Relaxed structures from a DFT study of Se on Si's site next to interstitial F in Si (Fd-3m)

They can include metastable forms, forms that only their symmetry keeps from distorting, and reference structures, such as a clean host or a free molecule. Many lattices were held, and may come from another functional. Learned potentials proposed many of the starting structures, and made any amorphous part.

A supercell with the defect (1 F, 1 Se and 215 Si atoms, net moment 1 μB), relaxed in r2SCAN:
217
Lattice="16.3327 0 0 0 0 16.3327 0 -16.3327 0" pbc="T T T"
Si 0.679 -15.65 0.686
Si 6.119 -15.652 0.683
Si 11.557 -15.65 0.699
Si 3.401 -12.93 0.683
Si 8.842 -12.93 0.686
Si 14.283 -12.923 0.699
Si 0.679 -10.189 0.699
Si 6.124 -10.21 0.68
Si 11.565 -10.207 0.686
Si 3.407 -7.493 0.668
Si 8.848 -7.486 0.68
Si 14.288 -7.482 0.685
Si 0.681 -4.768 0.681
Si 6.131 -4.768 0.671
Si 11.57 -4.766 0.686
Si 3.405 -2.043 0.679
Si 8.835 -2.044 0.692
Si 14.287 -2.043 0.688
Si 4.763 -14.286 2.04
Si 15.65 -14.29 2.046
Si 2.039 -11.569 2.043
Si 7.484 -11.568 2.044
Si 4.765 -8.849 2.039
Si 10.207 -8.846 2.045
Si 15.647 -8.844 2.05
Si 2.047 -6.137 2.027
Si 7.489 -6.124 2.039
Si 12.929 -6.123 2.046
Si 4.777 -3.405 2.027
Si 10.212 -3.4 2.042
Si 15.654 -3.406 2.04
Si 2.045 -0.68 2.037
Si 7.496 -0.674 2.031
Si 12.928 -0.68 2.047
Si 10.203 -14.287 2.054
Si 12.924 -11.566 2.055
Si 3.408 -15.654 3.396
Si 8.847 -15.654 3.408
Si 14.292 -15.656 3.405
Si 0.68 -12.932 3.406
Si 6.125 -12.932 3.404
Si 11.568 -12.932 3.415
Si 3.406 -10.214 3.4
Si 8.848 -10.211 3.405
Si 14.289 -10.211 3.414
Si 0.688 -7.498 3.393
Si 6.132 -7.492 3.398
Si 11.572 -7.489 3.404
Si 3.42 -4.783 3.375
Si 8.858 -4.769 3.398
Si 14.293 -4.765 3.403
Si 6.164 -2.052 3.366
Si 0.69 -2.05 3.394
Si 11.57 -2.043 3.406
Si 15.658 -6.148 4.738
Si 2.067 -3.423 4.726
Si 4.832 -0.675 4.696
Si 2.044 -14.295 4.763
Si 7.488 -14.288 4.763
Si 12.935 -14.298 4.772
Si 4.765 -11.572 4.764
Si 10.209 -11.569 4.77
Si 15.652 -11.579 4.775
Si 2.045 -8.856 4.76
Si 7.49 -8.851 4.764
Si 12.931 -8.846 4.767
Si 4.775 -6.132 4.756
Si 10.217 -6.126 4.762
Si 7.502 -3.406 4.753
Si 12.934 -3.401 4.766
Si 10.213 -0.678 4.767
Si 15.662 -0.688 4.756
Si 3.528 -2.088 6.002
Si 0.709 -15.688 6.121
Si 6.133 -15.655 6.12
Si 11.579 -15.655 6.14
Si 14.298 -12.954 6.146
Si 3.403 -12.935 6.126
Si 8.846 -12.933 6.126
Si 0.681 -10.212 6.128
Si 6.128 -10.215 6.124
Si 11.575 -10.21 6.127
Si 3.416 -7.503 6.115
Si 8.86 -7.494 6.121
Si 14.296 -7.487 6.125
Si 0.712 -4.813 6.072
Si 6.154 -4.783 6.111
Si 11.574 -4.762 6.128
Si 14.313 -2.053 6.125
Si 8.85 -2.043 6.123
Si 2.216 -0.722 7.316
Si 15.679 -3.472 7.414
Si 4.767 -14.294 7.484
Si 10.205 -14.288 7.49
Si 15.684 -14.321 7.5
Si 2.043 -11.573 7.487
Si 7.486 -11.571 7.489
Si 12.932 -11.571 7.491
Si 4.77 -8.857 7.486
Si 10.214 -8.849 7.489
Si 15.653 -8.85 7.487
Si 2.057 -6.145 7.473
Si 7.503 -6.137 7.483
Si 12.936 -6.122 7.487
Si 4.802 -3.421 7.464
Si 10.206 -3.404 7.485
Si 7.492 -0.681 7.482
Si 12.934 -0.71 7.493
Si 0.966 -2.24 8.548
Si 3.411 -15.687 8.821
Si 8.841 -15.649 8.849
Si 14.127 -15.513 8.798
Si 6.122 -12.931 8.849
Si 11.502 -12.865 8.844
Si 3.401 -10.211 8.849
Si 8.825 -10.187 8.848
Si 0.685 -7.49 8.843
Si 6.131 -7.491 8.842
Si 11.572 -7.483 8.849
Si 3.444 -4.799 8.819
Si 8.849 -4.767 8.847
Si 14.313 -4.765 8.837
Si 6.135 -2.049 8.84
Si 0.675 -12.927 8.853
Si 14.288 -10.207 8.851
Si 11.55 -2.039 8.852
F 0.158 -1.041 9.278
Si 2.031 -14.319 10.176
Si 7.482 -14.288 10.21
Si 12.825 -14.196 10.224
Si 4.754 -11.577 10.211
Si 15.642 -11.566 10.219
Si 10.165 -11.527 10.221
Si 2.041 -8.848 10.209
Si 7.475 -8.839 10.212
Si 12.927 -8.845 10.211
Si 4.783 -6.138 10.202
Si 10.211 -6.121 10.208
Si 15.656 -6.131 10.205
Si 2.098 -3.451 10.185
Si 7.489 -3.405 10.207
Si 12.93 -3.402 10.177
Si 4.776 -0.686 10.201
Si 10.197 -0.671 10.217
Se 14.922 -0.005 10.944
Si 0.687 -4.761 11.548
Si 6.124 -15.654 11.57
Si 11.538 -15.639 11.592
Si 3.383 -12.952 11.565
Si 8.828 -12.92 11.577
Si 14.271 -12.909 11.59
Si 0.677 -10.206 11.573
Si 6.113 -10.207 11.572
Si 11.556 -10.193 11.577
Si 3.4 -7.482 11.565
Si 8.842 -7.48 11.571
Si 14.289 -7.486 11.571
Si 6.123 -4.761 11.568
Si 11.574 -4.754 11.573
Si 3.404 -2.046 11.551
Si 8.84 -2.041 11.573
Si 0.736 -15.513 11.733
Si 14.123 -2.126 11.735
Si 4.756 -14.296 12.927
Si 10.182 -14.28 12.944
Si 2.036 -11.569 12.93
Si 7.472 -11.562 12.936
Si 12.915 -11.549 12.944
Si 4.76 -8.841 12.929
Si 10.2 -8.836 12.937
Si 15.649 -8.845 12.933
Si 2.038 -6.117 12.925
Si 7.481 -6.121 12.93
Si 12.93 -6.119 12.929
Si 4.761 -3.398 12.928
Si 10.202 -3.399 12.935
Si 15.678 -3.402 12.931
Si 2.037 -0.707 12.932
Si 7.481 -0.678 12.933
Si 15.638 -14.199 13.033
Si 12.826 -0.674 13.033
Si 3.389 -15.65 14.287
Si 8.827 -15.647 14.304
Si 14.268 -15.64 14.321
Si 6.112 -12.928 14.293
Si 11.56 -12.927 14.299
Si 3.4 -10.206 14.285
Si 8.84 -10.205 14.295
Si 14.281 -10.193 14.303
Si 0.677 -7.481 14.288
Si 6.124 -7.485 14.288
Si 11.564 -7.477 14.294
Si 3.399 -4.76 14.287
Si 8.841 -4.764 14.289
Si 14.285 -4.755 14.288
Si 0.674 -2.04 14.31
Si 6.12 -2.04 14.291
Si 0.682 -12.865 14.357
Si 11.499 -2.05 14.36
Si 2.037 -8.847 15.646
Si 4.765 -6.123 15.645
Si 7.484 -3.398 15.648
Si 2.036 -14.285 15.657
Si 7.472 -14.284 15.658
Si 12.915 -14.281 15.676
Si 4.757 -11.565 15.652
Si 10.201 -11.565 15.658
Si 15.636 -11.529 15.693
Si 7.482 -8.844 15.653
Si 12.921 -8.837 15.659
Si 10.206 -6.117 15.653
Si 15.651 -6.12 15.651
Si 2.042 -3.404 15.656
Si 12.923 -3.399 15.659
Si 4.76 -0.676 15.65
Si 10.17 -0.666 15.689
Si 15.642 -0.672 15.664

A supercell with the defect (1 F, 1 Se and 63 Si atoms, net moment 1 μB), relaxed in r2SCAN:
65
Lattice="10.8884 0 0 0 0 10.8885 0 -10.8885 0" pbc="T T T"
Se 9.48 -0.019 0.05
Si 6.1 -10.208 0.698
Si 3.381 -7.504 0.667
Si 8.828 -7.485 0.701
Si 0.685 -4.768 0.662
Si 6.123 -4.751 0.689
Si 3.398 -2.051 0.669
Si 8.697 -2.136 0.828
Si 0.745 -10.09 0.85
Si 4.745 -8.844 2.04
Si 2.035 -6.129 2.024
Si 7.478 -6.112 2.048
Si 4.764 -3.393 2.044
Si 10.242 -3.408 2.041
Si 2.045 -0.711 2.049
Si 10.2 -8.774 2.139
Si 7.409 -0.683 2.117
Si 3.385 -10.208 3.396
Si 8.83 -10.212 3.428
Si 6.125 -7.497 3.405
Si 0.685 -7.435 3.449
Si 3.409 -4.787 3.377
Si 8.835 -4.751 3.404
Si 0.685 -2.053 3.417
Si 6.092 -2.05 3.434
Si 2.064 -3.424 4.736
Si 4.793 -0.649 4.734
Si 2.034 -8.844 4.761
Si 7.486 -8.848 4.782
Si 4.77 -6.131 4.759
Si 10.202 -6.103 4.78
Si 7.482 -3.391 4.764
Si 10.211 -0.683 4.767
Si 3.508 -2.085 6.019
Si 0.709 -10.243 6.121
Si 6.135 -10.214 6.144
Si 3.411 -7.509 6.12
Si 8.86 -7.508 6.147
Si 0.707 -4.786 6.11
Si 6.151 -4.786 6.12
Si 8.862 -2.056 6.131
Si 2.211 -0.712 7.319
Si 10.229 -3.445 7.446
Si 10.239 -8.879 7.498
Si 4.769 -8.848 7.493
Si 2.052 -6.147 7.478
Si 7.504 -6.132 7.49
Si 4.792 -3.421 7.464
Si 7.485 -0.713 7.486
Si 0.949 -2.198 8.568
Si 3.409 -10.243 8.821
Si 8.677 -10.087 8.788
Si 6.074 -7.433 8.841
Si 3.409 -4.774 8.823
Si 8.866 -4.773 8.841
Si 6.111 -2.051 8.845
Si 0.677 -7.492 8.851
F 0.179 -0.954 9.269
Si 2.032 -8.879 10.177
Si 7.387 -8.768 10.217
Si 4.742 -6.097 10.21
Si 10.201 -6.136 10.216
Si 2.071 -3.428 10.191
Si 7.487 -3.408 10.171
Si 4.763 -0.681 10.207

A supercell with the defect (1 F, 1 Se and 63 Si atoms, net moment 1 μB), relaxed in HSE06:
65
Lattice="10.8884 0 0 0 0 10.8885 0 -10.8885 0" pbc="T T T"
Se 9.471 -10.88 0.055
Si 6.102 -10.206 0.695
Si 3.379 -7.502 0.668
Si 8.829 -7.485 0.697
Si 0.686 -4.769 0.662
Si 6.126 -4.748 0.687
Si 3.401 -2.052 0.666
Si 0.738 -10.088 0.848
Si 8.699 -2.117 0.826
Si 4.746 -8.842 2.038
Si 2.034 -6.129 2.026
Si 7.479 -6.111 2.044
Si 4.765 -3.392 2.043
Si 10.243 -3.401 2.037
Si 2.043 -0.713 2.046
Si 10.199 -8.77 2.137
Si 7.405 -0.676 2.119
Si 3.383 -10.208 3.391
Si 8.831 -10.21 3.425
Si 6.125 -7.496 3.402
Si 0.684 -7.436 3.45
Si 3.409 -4.785 3.376
Si 8.836 -4.748 3.399
Si 0.684 -2.052 3.417
Si 6.089 -2.048 3.436
Si 2.064 -3.422 4.735
Si 4.787 -0.648 4.737
Si 2.033 -8.845 4.758
Si 7.486 -8.846 4.78
Si 4.771 -6.131 4.757
Si 10.2 -6.102 4.777
Si 7.483 -3.39 4.761
Si 10.211 -0.681 4.764
Si 3.499 -2.081 6.026
Si 0.706 -10.241 6.12
Si 6.135 -10.212 6.143
Si 3.411 -7.511 6.117
Si 8.857 -7.506 6.145
Si 0.708 -4.788 6.106
Si 6.151 -4.784 6.118
Si 8.862 -2.056 6.128
Si 2.197 -0.711 7.331
Si 10.23 -3.448 7.439
Si 10.239 -8.875 7.495
Si 4.769 -8.847 7.492
Si 2.053 -6.15 7.474
Si 7.502 -6.13 7.49
Si 4.792 -3.42 7.462
Si 7.483 -0.714 7.484
Si 0.954 -2.218 8.576
Si 3.407 -10.24 8.821
Si 8.679 -10.088 8.787
Si 0.677 -7.49 8.849
Si 6.076 -7.436 8.84
Si 3.419 -4.785 8.818
Si 8.866 -4.77 8.84
Si 6.11 -2.049 8.843
F 0.182 -1.025 9.346
Si 2.031 -8.874 10.176
Si 7.39 -8.768 10.214
Si 4.748 -6.101 10.21
Si 10.202 -6.134 10.214
Si 2.089 -3.446 10.189
Si 7.489 -3.401 10.17
Si 4.764 -0.678 10.205

A supercell with the defect (1 F, 1 Se and 63 Si atoms, net moment 1 μB), relaxed in PBEsol:
65
Lattice="10.8884 0 0 0 0 10.8885 0 -10.8885 0" pbc="T T T"
Se 9.448 -10.876 0.08
Si 6.105 -10.208 0.696
Si 3.382 -7.507 0.666
Si 8.83 -7.491 0.699
Si 0.689 -4.773 0.661
Si 6.127 -4.749 0.691
Si 3.403 -2.056 0.665
Si 0.744 -10.09 0.842
Si 8.696 -2.145 0.83
Si 4.749 -8.844 2.038
Si 2.038 -6.133 2.021
Si 7.481 -6.114 2.044
Si 4.766 -3.392 2.045
Si 10.25 -3.411 2.041
Si 2.046 -0.718 2.043
Si 10.2 -8.773 2.14
Si 7.408 -0.682 2.117
Si 3.38 -10.205 3.389
Si 8.83 -10.214 3.424
Si 6.127 -7.497 3.402
Si 3.409 -4.788 3.373
Si 8.831 -4.748 3.399
Si 0.685 -2.052 3.419
Si 6.086 -2.047 3.438
Si 0.685 -7.43 3.452
Si 2.065 -3.425 4.733
Si 4.786 -0.641 4.738
Si 2.032 -8.842 4.756
Si 7.487 -8.849 4.778
Si 4.773 -6.129 4.756
Si 10.198 -6.097 4.781
Si 7.48 -3.389 4.76
Si 10.21 -0.681 4.765
Si 3.503 -2.088 6.022
Si 0.71 -10.241 6.117
Si 6.138 -10.212 6.147
Si 3.414 -7.511 6.114
Si 8.859 -7.511 6.145
Si 0.71 -4.784 6.11
Si 6.155 -4.786 6.118
Si 8.863 -2.06 6.127
Si 2.202 -0.708 7.325
Si 10.229 -3.445 7.446
Si 10.247 -8.876 7.494
Si 4.77 -8.846 7.492
Si 2.056 -6.149 7.472
Si 7.506 -6.134 7.488
Si 4.795 -3.421 7.463
Si 7.488 -0.719 7.484
Si 0.945 -2.198 8.579
Si 3.409 -10.241 8.818
Si 8.686 -10.089 8.786
Si 0.679 -7.485 8.849
Si 6.072 -7.43 8.838
Si 3.412 -4.777 8.816
Si 8.866 -4.776 8.838
Si 6.109 -2.049 8.844
F 0.159 -0.979 9.342
Si 2.033 -8.875 10.169
Si 7.388 -8.767 10.213
Si 4.743 -6.094 10.212
Si 10.2 -6.136 10.217
Si 2.078 -3.436 10.189
Si 7.487 -3.41 10.164
Si 4.764 -0.677 10.206

A supercell with the defect (1 F, 1 Se and 63 Si atoms, net moment 1 μB), relaxed in RPBE:
65
Lattice="10.8884 0 0 0 0 10.8885 0 -10.8885 0" pbc="T T T"
Se 9.448 -10.877 0.078
Si 6.101 -10.206 0.697
Si 3.383 -7.504 0.666
Si 8.828 -7.485 0.7
Si 0.688 -4.772 0.66
Si 6.125 -4.749 0.689
Si 3.401 -2.054 0.665
Si 0.747 -10.082 0.85
Si 8.692 -2.144 0.834
Si 4.746 -8.842 2.039
Si 2.037 -6.131 2.022
Si 7.478 -6.111 2.046
Si 4.765 -3.393 2.043
Si 10.248 -3.411 2.039
Si 2.044 -0.715 2.044
Si 10.198 -8.769 2.142
Si 7.405 -0.679 2.119
Si 3.381 -10.207 3.39
Si 8.829 -10.211 3.427
Si 6.126 -7.497 3.402
Si 3.409 -4.787 3.374
Si 8.835 -4.748 3.4
Si 0.684 -2.052 3.417
Si 6.088 -2.051 3.436
Si 0.687 -7.431 3.451
Si 2.064 -3.424 4.733
Si 4.788 -0.644 4.735
Si 2.033 -8.843 4.757
Si 7.486 -8.847 4.781
Si 4.772 -6.13 4.757
Si 10.199 -6.1 4.779
Si 7.482 -3.391 4.761
Si 10.21 -0.682 4.765
Si 3.504 -2.086 6.021
Si 0.708 -10.24 6.117
Si 6.136 -10.213 6.145
Si 3.413 -7.511 6.115
Si 8.859 -7.508 6.144
Si 0.709 -4.786 6.108
Si 6.154 -4.785 6.118
Si 8.863 -2.058 6.128
Si 2.204 -0.707 7.323
Si 10.228 -3.448 7.443
Si 10.243 -8.875 7.493
Si 4.77 -8.847 7.492
Si 2.054 -6.15 7.473
Si 7.506 -6.132 7.488
Si 4.794 -3.421 7.463
Si 7.485 -0.716 7.483
Si 0.956 -2.212 8.57
Si 3.409 -10.24 8.819
Si 8.677 -10.081 8.78
Si 0.678 -7.488 8.849
Si 6.074 -7.431 8.836
Si 3.416 -4.782 8.816
Si 8.866 -4.774 8.84
Si 6.11 -2.05 8.844
F 0.171 -0.992 9.343
Si 2.034 -8.874 10.173
Si 7.385 -8.765 10.216
Si 4.746 -6.098 10.21
Si 10.201 -6.137 10.216
Si 2.084 -3.442 10.189
Si 7.487 -3.41 10.166
Si 4.763 -0.678 10.206
